Relaxed point defects in Ca2Rh3Si (R-3m)

Each is one defect in a periodic cell, named by the atoms that it adds and removes. Nearby atoms may have rearranged, and its site needn't be the most stable one. Unless it was free, the lattice is the bulk crystal's, which may come from another functional.

One Ca vacancy (Ca15Rh24Si8), relaxed in r2SCAN:
47
Lattice="-5.5283 3.1917 7.7427 -5.5283 -3.1917 -7.7427 0 -6.3835 7.7427" pbc="T T T"
Si -5.528 -3.192 -7.703
Rh -5.528 -4.761 -5.754
Rh -6.887 -2.407 -5.754
Rh -4.169 -2.407 -5.754
Ca -5.528 -3.192 -1.075
Si -8.288 -4.785 0
Si -2.769 -4.785 0
Si -5.528 -0.005 0
Ca -5.528 -6.339 0.489
Ca -8.254 -1.618 0.489
Ca -2.802 -1.618 0.489
Rh -6.882 -3.973 1.858
Rh -4.175 -3.973 1.858
Rh -5.528 -1.629 1.858
Rh -8.292 -6.382 1.951
Rh -2.764 -6.382 1.951
Rh -9.673 -3.99 1.951
Rh -1.383 -3.99 1.951
Rh -6.909 0.797 1.951
Rh -4.148 0.797 1.951
Ca -5.528 -6.591 3.491
Ca -8.473 -1.492 3.491
Ca -2.584 -1.492 3.491
Si -5.528 -3.192 3.846
Ca -8.252 -4.764 4.306
Ca -2.805 -4.764 4.306
Ca -5.528 -0.047 4.306
Rh -6.962 -7.125 5.838
Rh -4.095 -7.125 5.838
Rh -5.528 -4.778 5.792
Rh -9.651 -2.467 5.838
Rh -1.405 -2.467 5.838
Rh -6.902 -2.399 5.792
Rh -4.155 -2.399 5.792
Rh -8.218 0.016 5.838
Rh -2.839 0.016 5.838
Ca -8.314 -4.8 7.318
Ca -2.742 -4.8 7.318
Ca -5.528 0.025 7.318
Ca -5.528 -3.192 8.191
Ca -5.528 -3.192 11.17
Si -8.274 -4.777 11.628
Si -2.783 -4.777 11.628
Si -5.528 -0.022 11.628
Rh -6.895 -3.981 13.567
Rh -4.161 -3.981 13.567
Rh -5.528 -1.613 13.567

One Rh vacancy (Ca16Rh23Si8), relaxed in r2SCAN:
47
Lattice="-5.5283 3.1917 7.7427 -5.5283 -3.1917 -7.7427 0 -6.3835 7.7427" pbc="T T T"
Rh -4.148 -2.407 -5.75
Ca -5.568 -3.171 -3.424
Rh -9.671 -0.813 -1.906
Rh -6.914 -0.813 -1.906
Ca -5.568 -3.213 -0.448
Si -8.292 -4.783 0.006
Si -5.531 -0.008 0.003
Ca -2.764 -1.626 0.317
Ca -5.545 -6.397 0.459
Ca -8.292 -1.609 0.52
Rh -2.764 -6.383 1.936
Rh -4.148 -3.977 1.879
Rh -5.528 -1.596 1.936
Rh 0 -1.596 1.936
Rh -9.668 -3.983 1.962
Rh -6.917 -3.983 1.962
Rh -6.909 0.785 1.992
Ca -5.545 -6.37 3.413
Ca -2.764 -1.582 3.351
Ca -8.292 -1.565 3.555
Si -2.764 -7.876 3.85
Si -5.525 -3.184 3.868
Si -0.003 -3.184 3.868
Si -2.764 1.591 3.865
Ca -8.292 -4.805 4.349
Ca -2.764 -4.725 4.276
Ca -5.489 0.021 4.319
Rh -4.128 -7.13 5.737
Rh -1.4 -7.13 5.737
Rh -5.528 -4.788 5.807
Rh 0 -4.788 5.807
Rh -4.143 -2.378 5.777
Rh -1.385 -2.378 5.777
Rh -2.764 0 5.807
Rh -9.657 -2.446 5.877
Rh -6.928 -2.446 5.877
Ca -8.292 -4.85 7.338
Ca -2.764 -4.77 7.265
Ca -5.489 -0.021 7.295
Si -5.525 3.184 7.746
Si -8.292 -1.7 7.764
Ca -5.512 -3.206 8.201
Rh -6.909 -0.785 9.622
Rh -4.139 -5.592 9.652
Rh -1.389 -5.592 9.652
Rh -2.764 -3.192 9.678
Ca -5.512 -3.178 11.155

One Si vacancy (Ca16Rh24Si7), relaxed in r2SCAN:
47
Lattice="-5.5283 3.1917 7.7427 -5.5283 -3.1917 -7.7427 0 -6.3835 7.7427" pbc="T T T"
Rh -6.846 -2.43 -5.766
Si -8.147 -1.679 -3.925
Ca -5.481 -3.219 -3.369
Rh -8.256 -3.185 -1.987
Rh -6.898 -0.832 -1.987
Rh -6.92 -5.562 -1.919
Rh -4.171 -0.801 -1.919
Ca -5.513 -3.2 -0.43
Ca -8.343 -1.566 0.347
Ca -5.519 -6.438 0.443
Ca -2.712 -1.576 0.443
Rh -6.904 -3.995 1.918
Rh -4.131 -3.998 1.917
Rh -5.52 -1.599 1.918
Rh -8.284 -6.394 1.959
Rh -11.015 -1.614 2.017
Rh -9.638 0.772 2.017
Rh -4.133 0.797 1.959
Ca -5.511 -6.395 3.411
Ca -8.275 -1.605 3.383
Ca -2.745 -1.604 3.411
Si -5.526 -3.192 3.859
Ca -8.272 -4.785 4.308
Ca -2.782 -4.777 4.302
Ca -5.52 -0.018 4.308
Rh -1.471 -7.131 5.695
Rh -0.088 -4.735 5.695
Rh -5.543 -4.783 5.817
Rh -9.671 -2.395 5.8
Rh -6.915 -2.391 5.8
Rh -4.157 -2.383 5.817
Rh -8.289 -0.002 5.8
Ca -8.328 -4.79 7.289
Ca -2.756 -4.792 7.311
Ca -5.543 0.032 7.289
Si -5.516 -6.378 7.743
Si -8.287 -1.599 7.729
Si -2.762 -1.608 7.743
Ca -5.529 -3.191 8.198
Rh -6.886 -5.587 9.648
Rh -4.133 -0.817 9.648
Rh -8.269 -3.194 9.657
Rh -6.897 -0.817 9.657
Ca -5.489 -3.214 11.191
Si -8.29 -4.795 11.587
Si -5.521 0.002 11.587
Rh -5.493 -3.212 15.376
